Relaxed structures from a DFT study of these cases:
- LaLuO3 (Pnma)
- perovskite LaLuO3; stress-free
- ilmenite-type LaLuO3; stress-free
- 4H hexagonal LaLuO3; stress-free

They can include metastable forms, forms that only their symmetry keeps from distorting, and reference structures, such as a clean host or a free molecule. Many lattices were held, and may come from another functional. Learned potentials proposed many of the starting structures, and made any amorphous part.

A crystal, started in the perovskite structure (LaLuO3), relaxed in PBEsol with the lattice free:
{"group": "Pnma", "cell": {"a": 5.94, "b": 8.282, "c": 5.76}, "sites": [["La", "4c", 0.0492, 0.25, 0.0152], ["Lu", "4b", 0, 0, 0.5], ["O", "4c", 0.0494, 0.75, 0.3806], ["O", "8d", 0.198, 0.5639, 0.8033]]}

A crystal, started in the perovskite structure (LaLuO3), relaxed in r2SCAN+rVV10 with the lattice free:
{"group": "Pnma", "cell": {"a": 5.957, "b": 8.301, "c": 5.782}, "sites": [["La", "4c", 0.0481, 0.25, 0.0137], ["Lu", "4b", 0, 0, 0.5], ["O", "4c", 0.0469, 0.75, 0.3837], ["O", "8d", 0.1973, 0.5616, 0.8041]]}

A crystal, started in the perovskite structure (LaLuO3), relaxed in LDA with the lattice free:
{"group": "Pnma", "cell": {"a": 5.896, "b": 8.202, "c": 5.72}, "sites": [["La", "4c", 0.0503, 0.25, 0.0151], ["Lu", "4b", 0, 0, 0.5], ["O", "4c", 0.0485, 0.75, 0.3812], ["O", "8d", 0.1983, 0.5635, 0.803]]}

A crystal, started in the ilmenite structure (LaLuO3), relaxed in PBEsol with the lattice free:
{"group": "R-3", "cell": {"a": 5.834, "c": 15.272}, "sites": [["La", "6c", 0, 0, 0.3682], ["Lu", "6c", 0, 0, 0.1488], ["O", "18f", 0.0285, 0.7253, 0.7539]]}

A crystal, started in the ilmenite structure (LaLuO3), loosely relaxed in r2SCAN+rVV10 with the lattice free:
{"group": "R-3", "cell": {"a": 5.849, "c": 15.344}, "sites": [["La", "6c", 0, 0, 0.3688], ["Lu", "6c", 0, 0, 0.1489], ["O", "18f", 0.0286, 0.6368, 0.4208]]}

A crystal, started in the ilmenite structure (LaLuO3), loosely relaxed in LDA with the lattice free:
{"group": "R-3", "cell": {"a": 5.793, "c": 15.089}, "sites": [["La", "6c", 0, 0, 0.3687], ["Lu", "6c", 0, 0, 0.1484], ["O", "18f", 0.03, 0.7273, 0.7537]]}

A crystal, started in the hexagonal perovskite structure (LaLuO3), relaxed in PBEsol with the lattice free:
{"group": "P31c", "cell": {"a": 5.85, "c": 10.361}, "sites": [["La", "2a", 0, 0, 0.0867], ["La", "2b", "1/3", "2/3", 0.7881], ["Lu", "2b", "1/3", "2/3", 0.098], ["Lu", "2b", "1/3", "2/3", 0.3883], ["O", "6c", 0.016, 0.6371, 0.979], ["O", "6c", 0.0659, 0.3635, 0.2313]]}

A crystal, started in the hexagonal perovskite structure (LaLuO3), loosely relaxed in r2SCAN+rVV10 with the lattice free:
{"group": "P31c", "cell": {"a": 5.872, "c": 10.359}, "sites": [["La", "2a", 0, 0, 0.0844], ["La", "2b", "1/3", "2/3", 0.7857], ["Lu", "2b", "1/3", "2/3", 0.0983], ["Lu", "2b", "1/3", "2/3", 0.3885], ["O", "6c", 0.0144, 0.6327, 0.98], ["O", "6c", 0.0674, 0.3627, 0.2317]]}

A crystal, started in the hexagonal perovskite structure (LaLuO3), loosely relaxed in LDA with the lattice free:
{"group": "P31c", "cell": {"a": 5.807, "c": 10.249}, "sites": [["La", "2a", 0, 0, 0.0858], ["La", "2b", "1/3", "2/3", 0.7875], ["Lu", "2b", "1/3", "2/3", 0.0981], ["Lu", "2b", "1/3", "2/3", 0.3882], ["O", "6c", 0.0163, 0.6363, 0.9788], ["O", "6c", 0.0675, 0.3628, 0.2319]]}
